Relaxed structures from a DFT study of the reaction CH3* + H* → CH2* + H2(g) (elimination from an adsorbed fragment; the group's H leaves with the other site's H, and its C atom bonds to that site) at an atom of a step's edge and the lower terrace's nearest (Si-CH3 and C-H) on otherwise H-covered 4H-SiC(000-1) with bilayer steps

They can include metastable forms and reference structures, such as a clean host or a free molecule. Learned potentials proposed many of the starting structures, and made any amorphous part.

A slab (C81H72Si80), relaxed in r2SCAN+rVV10 with the first 96 atoms held:
233
Lattice="12.2996 0 0 0 21.3035 0 0 0 22.5" pbc="T T F"
H 0 0 6
H 3.075 0 6
H 6.15 0 6
H 9.225 0 6
H 1.537 2.663 6
H 4.612 2.663 6
H 7.687 2.663 6
H 10.762 2.663 6
H 0 5.326 6
H 3.075 5.326 6
H 6.15 5.326 6
H 9.225 5.326 6
H 1.537 7.989 6
H 4.612 7.989 6
H 7.687 7.989 6
H 10.762 7.989 6
H 0 10.652 6
H 3.075 10.652 6
H 6.15 10.652 6
H 9.225 10.652 6
H 1.537 13.315 6
H 4.612 13.315 6
H 7.687 13.315 6
H 10.762 13.315 6
H 0 15.978 6
H 3.075 15.978 6
H 6.15 15.978 6
H 9.225 15.978 6
H 1.537 18.641 6
H 4.612 18.641 6
H 7.687 18.641 6
H 10.762 18.641 6
Si 0 0 7.49
Si 3.075 0 7.49
Si 6.15 0 7.49
Si 9.225 0 7.49
Si 1.537 2.663 7.49
Si 4.612 2.663 7.49
Si 7.687 2.663 7.49
Si 10.762 2.663 7.49
Si 0 5.326 7.49
Si 3.075 5.326 7.49
Si 6.15 5.326 7.49
Si 9.225 5.326 7.49
Si 1.537 7.989 7.49
Si 4.612 7.989 7.49
Si 7.687 7.989 7.49
Si 10.762 7.989 7.49
Si 0 10.652 7.49
Si 3.075 10.652 7.49
Si 6.15 10.652 7.49
Si 9.225 10.652 7.49
Si 1.537 13.315 7.49
Si 4.612 13.315 7.49
Si 7.687 13.315 7.49
Si 10.762 13.315 7.49
Si 0 15.978 7.49
Si 3.075 15.978 7.49
Si 6.15 15.978 7.49
Si 9.225 15.978 7.49
Si 1.537 18.641 7.49
Si 4.612 18.641 7.49
Si 7.687 18.641 7.49
Si 10.762 18.641 7.49
C 0 1.775 8.117
C 3.075 1.775 8.117
C 6.15 1.775 8.117
C 9.225 1.775 8.117
C 1.537 4.438 8.117
C 4.612 4.438 8.117
C 7.687 4.438 8.117
C 10.762 4.438 8.117
C 0 7.101 8.117
C 3.075 7.101 8.117
C 6.15 7.101 8.117
C 9.225 7.101 8.117
C 1.537 9.764 8.117
C 4.612 9.764 8.117
C 7.687 9.764 8.117
C 10.762 9.764 8.117
C 0 12.427 8.117
C 3.075 12.427 8.117
C 6.15 12.427 8.117
C 9.225 12.427 8.117
C 1.537 15.09 8.117
C 4.612 15.09 8.117
C 7.687 15.09 8.117
C 10.762 15.09 8.117
C 0 17.753 8.117
C 3.075 17.753 8.117
C 6.15 17.753 8.117
C 9.225 17.753 8.117
C 1.537 20.416 8.117
C 4.612 20.416 8.117
C 7.687 20.416 8.117
C 10.762 20.416 8.117
Si 6.181 7.125 9.946
Si 0.005 1.78 10.002
Si 3.085 1.793 10.004
Si 6.152 1.786 10.002
Si 9.228 1.779 10.002
Si 1.549 4.447 9.998
Si 7.701 4.446 9.995
Si 10.772 4.44 9.997
Si 0.014 7.102 9.998
Si 3.113 7.117 10.044
Si 9.244 7.102 9.983
Si 1.517 9.762 9.997
Si 4.589 9.766 9.98
Si 7.677 9.759 9.985
Si 10.748 9.753 9.997
Si 3.059 12.417 9.999
Si 6.134 12.407 10.001
Si 9.207 12.408 10.003
Si 12.281 12.417 9.998
Si 1.526 15.082 10.009
Si 4.602 15.078 10.01
Si 7.675 15.075 10.011
Si 10.748 15.079 10.01
Si 3.069 17.741 10.017
Si 6.144 17.74 10.017
Si 9.217 17.74 10.017
Si 12.293 17.742 10.018
Si 1.54 20.424 9.987
Si 4.613 20.423 9.987
Si 7.686 20.421 9.987
Si 10.762 20.42 9.987
Si 4.641 4.495 10.064
C 6.132 8.892 10.542
C 1.546 0.895 10.591
C 4.617 0.893 10.591
C 7.689 0.89 10.59
C 10.766 0.888 10.591
C 0.011 3.556 10.59
C 3.092 3.576 10.603
C 6.169 3.562 10.607
C 9.234 3.555 10.591
C 1.559 6.218 10.585
C 7.713 6.227 10.551
C 10.777 6.213 10.577
C 3.049 8.889 10.638
C 9.21 8.863 10.62
C 12.283 8.869 10.631
C 1.515 11.533 10.628
C 4.591 11.523 10.629
C 7.668 11.512 10.634
C 10.744 11.521 10.631
C 3.061 14.186 10.63
C 6.136 14.177 10.632
C 9.208 14.177 10.633
C 12.283 14.188 10.628
C 0 19.535 10.57
C 3.075 19.534 10.57
C 6.148 19.533 10.57
C 9.223 19.533 10.569
C 4.71 6.319 10.739
C 1.528 16.859 10.666
C 4.605 16.855 10.667
C 7.678 16.853 10.668
C 10.751 16.856 10.667
H 7.748 6.226 11.647
H 1.542 0.889 11.692
H 4.616 0.888 11.693
H 7.688 0.885 11.692
H 10.765 0.883 11.692
H 6.195 3.543 11.707
H 0.008 3.56 11.692
H 3.059 3.566 11.705
H 9.232 3.559 11.692
H 1.537 6.189 11.684
H 10.77 6.199 11.676
H 0 19.581 11.665
H 3.075 19.581 11.664
H 6.149 19.58 11.664
H 9.224 19.58 11.664
C 5.219 6.679 12.239
Si 5.949 8.64 12.36
H 5.983 5.955 12.528
Si 9.17 8.787 12.496
Si 2.957 8.874 12.519
Si 12.241 8.858 12.512
Si 7.609 11.391 12.521
Si 1.484 11.518 12.516
Si 4.567 11.456 12.518
Si 10.712 11.479 12.521
Si 3.05 14.143 12.517
Si 6.122 14.12 12.521
Si 9.179 14.114 12.522
Si 12.263 14.152 12.516
Si 1.516 16.815 12.567
Si 4.595 16.808 12.568
Si 7.664 16.802 12.569
Si 10.732 16.806 12.568
H 4.425 6.579 12.977
H 9.266 7.374 12.982
H 2.786 7.495 13.048
H 12.274 7.456 13.034
C 7.537 9.507 13.078
C 4.54 9.652 13.097
C 10.685 9.697 13.117
C 1.447 9.762 13.124
C 6.105 12.327 13.121
C 9.15 12.311 13.12
C 3.038 12.364 13.115
C 12.242 12.382 13.115
C 1.508 15.019 13.115
C 4.59 15.01 13.118
C 7.653 15.004 13.121
C 10.716 15.006 13.117
C 3.056 17.565 13.318
C 6.13 17.564 13.319
C 9.198 17.564 13.319
C 12.272 17.559 13.318
H 3.06 18.656 13.3
H 6.132 18.654 13.298
H 9.188 18.654 13.298
H 12.259 18.65 13.302
H 7.521 9.514 14.178
H 4.618 9.644 14.193
H 10.698 9.701 14.217
H 1.462 9.759 14.222
H 6.107 12.34 14.221
H 9.17 12.33 14.221
H 3.039 12.376 14.216
H 12.256 12.392 14.216
H 1.511 15.012 14.216
H 4.59 15.004 14.219
H 7.657 14.998 14.222
H 10.729 15.002 14.218
H 3.057 17.27 14.375
H 6.131 17.27 14.377
H 9.202 17.27 14.377
H 12.278 17.263 14.376
